Relaxed structures: BiTeCl on PbI2

In the stack, the two sheets are strained by up to about 3% to share a cell.

The stack (Bi13Cl13I24Pb12Te13), relaxed in r2SCAN+rVV10:
75
Lattice="15.5664 0 0 -7.7832 13.4809 0 0 0 24.6339" pbc="T T F"
I 2.594 0 6.961
I 10.376 0.001 6.959
I -1.297 2.245 6.96
I 6.486 2.248 6.959
I 2.596 4.494 6.959
I 10.377 4.492 6.958
I -1.298 6.738 6.959
I 6.489 6.741 6.959
I -5.189 8.986 6.96
I 2.595 8.988 6.959
I -1.299 11.235 6.959
I 6.486 11.235 6.96
Pb 0 -0.001 8.892
Pb 7.783 0.003 8.887
Pb 3.891 2.246 8.889
Pb 11.674 2.246 8.89
Pb -0.002 4.49 8.883
Pb 7.784 4.493 8.891
Pb 3.895 6.739 8.882
Pb 11.673 6.74 8.886
Pb -0.001 8.989 8.878
Pb 7.785 8.987 8.89
Pb -3.893 11.236 8.888
Pb 3.894 11.235 8.885
I 12.97 0.005 10.816
I 1.309 2.244 10.81
I 9.076 2.247 10.821
I -2.586 4.482 10.803
I 5.199 4.501 10.808
I 1.307 6.741 10.766
I 9.082 6.738 10.818
I -2.602 8.972 10.788
I 5.189 9.004 10.796
I 1.282 11.24 10.783
I 9.078 11.233 10.821
I -2.602 13.477 10.814
Cl 6.904 0.52 14.282
Cl 11.09 1.55 14.276
Cl -0.301 2.59 14.285
Cl 3.89 3.619 14.287
Cl 8.089 4.66 14.273
Cl -3.29 5.715 14.294
Cl 0.898 6.738 14.329
Cl 5.098 7.756 14.3
Cl 9.29 8.817 14.276
Cl -2.075 9.867 14.307
Cl 2.125 10.878 14.314
Cl 6.302 11.914 14.278
Cl -5.077 12.964 14.274
Bi 0.311 0.169 15.858
Bi 4.5 1.208 15.859
Bi 8.691 2.244 15.857
Bi 12.883 3.278 15.86
Bi 1.51 4.314 15.866
Bi 5.701 5.355 15.861
Bi 9.889 6.391 15.858
Bi -1.488 7.427 15.869
Bi 2.707 8.468 15.871
Bi 6.898 9.505 15.86
Bi -4.482 10.541 15.861
Bi -0.292 11.58 15.866
Bi 3.902 12.616 15.862
Te 13.483 0.863 17.595
Te 2.107 1.895 17.596
Te 6.298 2.933 17.595
Te 10.487 3.974 17.594
Te -0.889 5.009 17.596
Te 3.304 6.043 17.597
Te 7.493 7.082 17.595
Te -3.885 8.122 17.596
Te 0.31 9.159 17.598
Te 4.503 10.195 17.597
Te 8.691 11.232 17.595
Te -2.683 12.269 17.596
Te 1.51 13.307 17.596
